Relaxed surfaces of PtSbBi (P213)

Miller indices refer to the conventional cell with roughly a = 6.6 Å. A slab's termination, or an adsorbate's site, needn't be the most stable one. Unless it was free, the lattice is the bulk crystal's, which may come from another functional.

A (100) slab with CO added as an adsorbate (8 Bi, 1 C, 1 O, 8 Pt and 8 Sb atoms), relaxed in RPBE with the first 16 atoms held:
26
Lattice="6.7423 0 0 0 6.7423 0 0 0 26.3071" pbc="T T F"
Sb 2.401 2.144 6.136
Bi 1.055 5.502 6.072
Pt 3.412 6.613 7.075
Pt 0.166 3.108 7.271
Sb 5.933 0.633 7.577
Bi 4.255 4.028 7.622
Bi 2.447 1.162 9.391
Sb 0.924 4.535 9.393
Pt 6.648 0.148 10.168
Pt 3.339 3.677 10.307
Bi 5.918 2.755 11.034
Sb 4.208 6.138 11.052
Sb 2.534 2.767 12.755
Bi 0.824 6.127 12.773
Pt 3.403 0.305 13.5
Pt 0.094 3.519 13.639
Sb 5.829 1.167 14.371
Bi 4.236 4.455 14.516
Bi 2.533 0.843 16.138
Sb 0.785 4.237 16.174
Pt 6.614 6.715 16.581
Pt 3.307 3.5 17.046
Bi 5.83 2.365 17.8
Sb 4.39 5.926 17.832
C 2.696 3.174 18.827
O 2.366 3.009 19.926

A (100) slab (8 Bi, 8 Pt and 8 Sb atoms), relaxed in RPBE with the first 16 atoms held:
24
Lattice="6.7423 0 0 0 6.7423 0 0 0 26.3071" pbc="T T F"
Sb 2.401 2.144 6.136
Bi 1.055 5.502 6.072
Pt 3.412 6.613 7.075
Pt 0.166 3.108 7.271
Sb 5.933 0.633 7.577
Bi 4.255 4.028 7.622
Bi 2.447 1.162 9.391
Sb 0.924 4.535 9.393
Pt 6.648 0.148 10.168
Pt 3.339 3.677 10.307
Bi 5.918 2.755 11.034
Sb 4.208 6.138 11.052
Sb 2.534 2.767 12.755
Bi 0.824 6.127 12.773
Pt 3.403 0.305 13.5
Pt 0.094 3.519 13.639
Sb 5.817 1.162 14.416
Bi 4.299 4.532 14.418
Bi 2.494 0.667 16.183
Sb 0.816 4.008 16.227
Pt 6.591 6.489 16.537
Pt 3.332 3.25 16.734
Bi 5.688 2.135 17.73
Sb 4.354 5.52 17.66
